Relaxed crystal structures

ZnMo2O7 (P-1), relaxed in r2SCAN:
{"group": "P-1", "cell": {"a": 5.219, "b": 5.452, "c": 4.794, "alpha": 107.11, "beta": 98.25, "gamma": 93.27}, "sites": [["Zn", "1a", 0, 0, 0], ["Mo", "2i", 0.7928, 0.396, 0.6912], ["O", "1h", 0.5, 0.5, 0.5], ["O", "2i", 0.33, 0.8675, 0.2269], ["O", "2i", 0.1576, 0.3389, 0.9509], ["O", "2i", 0.9577, 0.2619, 0.3801]]}

ZnMo3O7 (R3), relaxed in r2SCAN:
{"group": "R3", "cell": {"a": 7.562, "c": 7.5}, "sites": [["Zn", "3a", 0, 0, 0.71], ["Mo", "9b", 0.1706, 0.9591, 0.1597], ["O", "3a", 0, 0, 0.9698], ["O", "9b", 0.2429, 0.188, 0.3196], ["O", "9b", 0.7341, 0.7719, 0.6618]]}

ZnMo2O7 (P1), relaxed in r2SCAN:
{"group": "P1", "cell": {"a": 5.45, "b": 4.992, "c": 5.002, "alpha": 104.61, "beta": 95.81, "gamma": 98.61}, "sites": [["Zn", "1a", 0.742, 0.742, 0.742], ["Mo", "1a", 0.4138, 0.948, 0.2454], ["Mo", "1a", 0.1597, 0.3443, 0.8787], ["O", "1a", 0.0354, 0.0225, 0.9619], ["O", "1a", 0.5085, 0.2194, 0.0927], ["O", "1a", 0.1654, 0.5992, 0.2177], ["O", "1a", 0.288, 0.144, 0.544], ["O", "1a", 0.4289, 0.6667, 0.8733], ["O", "1a", 0.9027, 0.4168, 0.6939], ["O", "1a", 0.6813, 0.8732, 0.4113]]}

ZnMo2O6 (P1), relaxed in r2SCAN:
{"group": "P1", "cell": {"a": 6.01, "b": 5.006, "c": 4.104, "alpha": 68.65, "beta": 93.02, "gamma": 72.85}, "sites": [["Zn", "1a", 0.521, 0.973, 0.275], ["Mo", "1a", 0.9057, 0.3513, 0.9527], ["Mo", "1a", 0.1218, 0.6195, 0.2279], ["O", "1a", 0.2175, -0.013, 0.0837], ["O", "1a", 0.8079, -0.0159, 1.1036], ["O", "1a", 0.6319, 0.6368, 0.7538], ["O", "1a", 0.3982, 0.3363, 0.3958], ["O", "1a", 0.9284, 0.3551, 0.4268], ["O", "1a", 0.1012, 0.6117, 0.7521]]}

ZnMo2O7 (R-3), relaxed in r2SCAN:
{"group": "R-3", "cell": {"a": 5.39, "c": 21.915}, "sites": [["Zn", "3a", 0, 0, 0], ["Mo", "6c", 0, 0, 0.4143], ["O", "3b", 0, 0, 0.5], ["O", "18f", 0.2764, 0.3385, 0.0547]]}

ZnMo2O7 (C2), relaxed in r2SCAN:
{"group": "C2", "cell": {"a": 9.498, "b": 3.762, "c": 7.391, "beta": 105.52}, "sites": [["Zn", "2a", 0, 0, 0], ["Mo", "4c", 0.8091, 0.2129, 0.3291], ["O", "2b", 0, 0.2726, 0.5], ["O", "4c", 0.8699, 0.2221, 0.1283], ["O", "4c", 0.6191, 0.2668, 0.2127], ["O", "4c", 0.7936, 0.7495, 0.3963]]}

ZnMo2O7 (C2/c), relaxed in r2SCAN:
{"group": "C2/c", "cell": {"a": 16.447, "b": 5.014, "c": 5.639, "beta": 90.46}, "sites": [["Zn", "4c", 0.25, 0.25, 0], ["Mo", "8f", 0.1043, 0.2463, 0.3659], ["O", "4e", 0, 0.1394, 0.25], ["O", "8f", 0.0742, 0.4295, 0.6073], ["O", "8f", 0.1378, 0.0597, -0.0007], ["O", "8f", 0.2028, 0.3974, 0.306]]}
